Relaxed crystal structures

Ba4LaSbTe4 (I4/mmm), relaxed in r2SCAN+rVV10:
{"group": "I4/mmm", "cell": {"a": 4.877, "c": 34.65}, "sites": [["La", "2a", 0, 0, 0], ["Sb", "2b", 0, 0, 0.5], ["Te", "4e", 0, 0, 0.096], ["Ba", "4e", 0, 0, 0.1987], ["Te", "4e", 0, 0, 0.3001], ["Ba", "4e", 0, 0, 0.4018]]}

Ba4AcSbTe4 (I4/mmm), relaxed in r2SCAN+rVV10:
{"group": "I4/mmm", "cell": {"a": 4.913, "c": 34.871}, "sites": [["Ac", "2a", 0, 0, 0], ["Sb", "2b", 0, 0, 0.5], ["Te", "4e", 0, 0, 0.098], ["Ba", "4e", 0, 0, 0.1994], ["Te", "4e", 0, 0, 0.3001], ["Ba", "4e", 0, 0, 0.4011]]}

BaHgTe2 (I41/amd), relaxed in r2SCAN+rVV10:
{"group": "I4_1/amd", "origin": 1, "cell": {"a": 6.999, "c": 12.139}, "sites": [["Hg", "4a", 0, 0, 0], ["Ba", "4b", 0, 0, 0.5], ["Te", "8e", 0, 0, 0.2237]]}

Ba3Ag2Te6 (Imm2), relaxed in r2SCAN+rVV10:
{"group": "Imm2", "cell": {"a": 14.053, "b": 22.45, "c": 4.631}, "sites": [["Ba", "4d", 0, 0.1294, 0], ["Ba", "8e", 0.3396, 0.1231, 0.011], ["Ag", "8e", 0.1693, 0.2486, 0.0076], ["Te", "4d", 0, 0.3172, 0.0091], ["Te", "8e", 0.3296, 0.3276, 0.0075], ["Te", "2a", 0, 0, 0.4632], ["Te", "4c", 0.1576, 0, 0.0448], ["Te", "2b", 0, 0.5, 0.4081], ["Te", "4c", 0.3359, 0, 0.521]]}

BaYAuTe3 (Cmcm), relaxed in r2SCAN:
{"group": "Cmcm", "cell": {"a": 4.483, "b": 15.069, "c": 11.496}, "sites": [["Ba", "4c", 0, 0.7577, 0.25], ["Y", "4a", 0, 0, 0], ["Au", "4c", 0, 0.4645, 0.25], ["Te", "4c", 0, 0.0783, 0.25], ["Te", "8f", 0, 0.3612, 0.0517]]}

BaAs2 (P21/c), relaxed in r2SCAN+rVV10:
{"group": "P2_1/c", "cell": {"a": 6.604, "b": 12.655, "c": 8.097, "beta": 127.42}, "sites": [["Ba", "2a", 0, 0, 0], ["Ba", "4e", 0.2775, 0.1681, 0.673], ["As", "4e", 0.1602, 0.7011, 0.341], ["As", "4e", 0.3226, 0.6196, 0.9585], ["As", "4e", 0.4426, 0.5957, 0.3134]]}
